Relaxed structures: P63/mmc Hf(0001) on P-3m1 CaMg2Bi2(0001)

9 cells of Hf(0001) on 4 of CaMg2Bi2(0001), with [2-1-10] along [11-20]; the film is strained by −0.8% and −0.8% in the plane and +0.3% along its normal. The learned potential PET-MAD placed the film on the substrate, for up to three pairs of terminations. DFT then relaxed up to 6 Å on each side of the interface, with the rest of the substrate held and the rest of the film rigid, and the same atoms of each slab alone.

The strained slab of P63/mmc Hf(0001) alone (Hf45), relaxed in r2SCAN+rVV10:
45
Lattice="9.4682 0 0 -4.7341 8.1997 0 0 0 23.04" pbc="T T F"
Hf 0.748 1.699 6.565
Hf 3.904 1.699 6.565
Hf 7.06 1.699 6.565
Hf -0.83 4.432 6.565
Hf 2.326 4.432 6.565
Hf 5.482 4.432 6.565
Hf -2.408 7.165 6.565
Hf 0.748 7.165 6.565
Hf 3.904 7.165 6.565
Hf -0.817 2.602 8.939
Hf 2.339 2.602 8.939
Hf 5.495 2.602 8.939
Hf -2.395 5.335 8.939
Hf 0.761 5.335 8.939
Hf 3.917 5.335 8.939
Hf -3.973 8.069 8.939
Hf -0.817 8.069 8.939
Hf 2.339 8.069 8.939
Hf 0.777 1.682 11.515
Hf 3.933 1.682 11.515
Hf 7.089 1.682 11.515
Hf -0.801 4.415 11.515
Hf 2.355 4.415 11.515
Hf 5.511 4.415 11.515
Hf -2.379 7.148 11.515
Hf 0.777 7.148 11.515
Hf 3.933 7.148 11.515
Hf -0.802 2.591 14.083
Hf 2.354 2.591 14.083
Hf 5.51 2.591 14.083
Hf -2.38 5.325 14.083
Hf 0.776 5.325 14.083
Hf 3.932 5.325 14.083
Hf -3.958 8.058 14.083
Hf -0.802 8.058 14.083
Hf 2.354 8.058 14.083
Hf 0.773 1.681 16.516
Hf 3.929 1.681 16.516
Hf 7.085 1.681 16.516
Hf -0.805 4.414 16.516
Hf 2.351 4.414 16.516
Hf 5.507 4.414 16.516
Hf -2.383 7.148 16.516
Hf 0.773 7.148 16.516
Hf 3.929 7.148 16.516
